Relaxed structures: Pt(001) on Nb2O5(111) (B-type pentoxide structure)

The metal film is strained to fit the substrate, and the learned potential PET-MAD placed it. DFT then relaxed the substrate's upper half and the film's two nearest planes, with the rest of the film rigid.

The substrate's slab alone (24 Nb and 60 O atoms), relaxed in r2SCAN+rVV10:
84
Lattice="6.4494 7.3714 0 -7.2213 7.3714 0 0 0 28.1499" pbc="T T F"
O -4.645 8.405 5.5
O 2.191 8.405 5.5
O -6.838 7.089 5.931
O -0.003 7.089 5.931
O -4.43 4.895 5.97
O 2.406 4.895 5.97
O 0.567 2.934 6.225
O 0.181 10.305 6.225
O -2.388 2.813 6.386
Nb -4.763 10.003 6.434
Nb 2.073 10.003 6.434
O -2.774 10.184 6.386
Nb -4.729 6.618 6.453
Nb 2.106 6.618 6.453
O -2.923 7.046 7.075
O 3.912 7.046 7.075
O -1.076 5.018 7.196
O -1.462 12.39 7.196
Nb -0.902 3.211 7.415
Nb -1.027 6.946 7.417
Nb 5.808 6.946 7.417
Nb -1.288 10.582 7.415
O -5.725 6.429 7.998
O 1.11 6.429 7.998
O -4.891 9.398 8.12
O 1.944 9.398 8.12
O -0.257 1.318 8.31
O -0.643 8.69 8.31
O 0.539 3.811 9.027
O 0.153 11.182 9.027
O -2.051 3.158 9.089
O -2.437 10.53 9.089
O -1.093 6.174 9.511
O -1.479 13.545 9.511
O -3.977 5.498 9.834
Nb 0.945 5.501 9.843
O 2.858 5.498 9.834
Nb 0.559 12.872 9.843
Nb 1.108 1.869 9.9
Nb 0.722 9.241 9.9
O -5.772 7.511 10.266
O 1.063 7.511 10.266
O -2.896 8.11 10.394
O 3.94 8.11 10.394
Nb -2.369 2.767 10.797
Nb -2.527 6.381 10.762
Nb 4.309 6.381 10.761
O -4.682 10.11 10.818
Nb -2.756 10.138 10.797
O 2.154 10.111 10.818
O -0.382 2.144 11.059
O -0.768 9.516 11.059
O 0.554 5.083 11.577
O 0.165 12.454 11.577
O -2.008 4.435 11.658
O -2.398 11.808 11.659
O -1.251 6.906 12.323
O 5.582 6.906 12.323
O -3.845 6.204 12.496
O 2.988 6.214 12.495
O -2.836 9.206 12.81
O 3.997 9.208 12.813
O -5.72 8.682 13.066
O 1.114 8.691 13.065
Nb -0.461 1.26 13.239
Nb -0.85 8.632 13.239
Nb -0.573 5.024 13.27
Nb -0.962 12.398 13.269
O -0.38 3.245 13.584
O -0.769 10.618 13.584
Nb -4.249 9.169 14.024
Nb 2.584 9.18 14.023
Nb -3.964 5.737 14.196
Nb 2.87 5.749 14.195
O 0.884 5.631 14.263
O 0.495 13.003 14.261
O -2.1 5.362 14.411
O -2.494 12.733 14.414
O 2.745 3.551 14.535
O 2.361 10.935 14.546
O -0.688 0.814 14.875
O -1.079 8.188 14.876
O -4.007 7.526 15.005
O 2.827 7.539 15.006

The substrate's slab alone (24 Nb and 60 O atoms), relaxed in r2SCAN+rVV10:
84
Lattice="6.4494 7.3714 0 -7.2213 7.3714 0 0 0 28.1499" pbc="T T F"
O -4.645 8.405 5.5
O 2.191 8.405 5.5
O -6.838 7.089 5.931
O -0.003 7.089 5.931
O -4.43 4.895 5.97
O 2.406 4.895 5.97
O 0.567 2.934 6.225
O 0.181 10.305 6.225
O -2.388 2.813 6.386
Nb -4.763 10.003 6.434
Nb 2.073 10.003 6.434
O -2.774 10.184 6.386
Nb -4.729 6.618 6.453
Nb 2.106 6.618 6.453
O -2.923 7.046 7.075
O 3.912 7.046 7.075
O -1.076 5.018 7.196
O -1.462 12.39 7.196
Nb -0.902 3.211 7.415
Nb -1.027 6.946 7.417
Nb 5.808 6.946 7.417
Nb -1.288 10.582 7.415
O -5.725 6.429 7.998
O 1.11 6.429 7.998
O -4.891 9.398 8.12
O 1.944 9.398 8.12
O -0.257 1.318 8.31
O -0.643 8.69 8.31
O 0.539 3.811 9.027
O 0.153 11.182 9.027
O -2.051 3.158 9.089
O -2.437 10.53 9.089
O -1.093 6.174 9.511
O -1.479 13.545 9.511
O -3.977 5.498 9.834
Nb 0.945 5.501 9.843
O 2.858 5.498 9.834
Nb 0.559 12.872 9.843
Nb 1.108 1.869 9.9
Nb 0.722 9.241 9.9
O -5.772 7.511 10.266
O 1.063 7.511 10.266
O -2.896 8.11 10.394
O 3.94 8.11 10.394
Nb -2.402 2.79 10.805
Nb -2.534 6.391 10.778
Nb 4.301 6.391 10.778
O -4.713 10.134 10.799
O 2.122 10.134 10.799
Nb -2.788 10.161 10.805
O -0.367 2.093 11.146
O -0.753 9.465 11.146
O -1.991 4.451 11.64
O 0.597 5.1 11.578
O -2.377 11.823 11.64
O 0.211 12.471 11.578
O -1.188 6.942 12.351
O 5.647 6.942 12.351
O -3.778 6.23 12.551
O 3.058 6.23 12.551
O -2.957 9.215 12.651
O 3.878 9.215 12.651
Nb -0.422 1.336 13.232
Nb -0.808 8.707 13.232
Nb -0.529 5.068 13.257
Nb -0.915 12.44 13.257
O -0.369 3.256 13.471
O -0.755 10.627 13.471
O -5.753 8.597 13.579
O 1.082 8.597 13.579
Nb -3.896 5.636 14.238
Nb 2.94 5.636 14.238
Nb -3.942 9.023 14.197
Nb 2.893 9.023 14.197
O 0.944 5.466 14.293
O 0.558 12.837 14.293
O -2.006 5.341 14.444
O -2.392 12.713 14.444
O -1.834 8.555 14.714
O 5.001 8.555 14.714
O -4.239 10.748 14.685
O 2.596 10.749 14.685
O -4.021 7.244 15.16
O 2.814 7.244 15.16

The strained film alone (52 Pt atoms), relaxed in r2SCAN+rVV10:
52
Lattice="6.4494 7.3714 0 -7.2213 7.3714 0 0 0 28.1499" pbc="T T F"
Pt -0.246 0.36 17.439
Pt -0.921 3.195 17.439
Pt 1.679 3.762 17.439
Pt -4.194 5.463 17.439
Pt -1.595 6.03 17.439
Pt 1.005 6.597 17.439
Pt 3.604 7.164 17.439
Pt -4.868 8.299 17.439
Pt -2.269 8.866 17.439
Pt 0.33 9.433 17.439
Pt 2.929 10 17.439
Pt -2.943 11.701 17.439
Pt -0.344 12.268 17.439
Pt 0.717 2.063 19.329
Pt -2.557 4.331 19.329
Pt 0.042 4.898 19.329
Pt 2.642 5.465 19.329
Pt 5.241 6.032 19.329
Pt -5.83 6.599 19.329
Pt -3.231 7.166 19.329
Pt -0.632 7.733 19.329
Pt 1.967 8.3 19.329
Pt 4.567 8.867 19.329
Pt -3.905 10.001 19.329
Pt -1.306 10.568 19.329
Pt 1.293 11.135 19.329
Pt -0.245 0.364 21.244
Pt -0.919 3.199 21.244
Pt 1.68 3.766 21.244
Pt -4.193 5.467 21.244
Pt -1.593 6.034 21.244
Pt 1.006 6.601 21.244
Pt 3.605 7.168 21.244
Pt -4.867 8.302 21.244
Pt -2.268 8.869 21.244
Pt 0.332 9.436 21.244
Pt 2.931 10.003 21.244
Pt -2.942 11.704 21.244
Pt -0.343 12.272 21.244
Pt 0.718 2.065 23.206
Pt -2.556 4.333 23.206
Pt 0.043 4.9 23.206
Pt 2.643 5.467 23.206
Pt 5.242 6.034 23.206
Pt -5.829 6.601 23.206
Pt -3.23 7.168 23.206
Pt -0.631 7.735 23.206
Pt 1.968 8.302 23.206
Pt 4.568 8.869 23.206
Pt -3.904 10.003 23.206
Pt -1.305 10.57 23.206
Pt 1.294 11.137 23.206
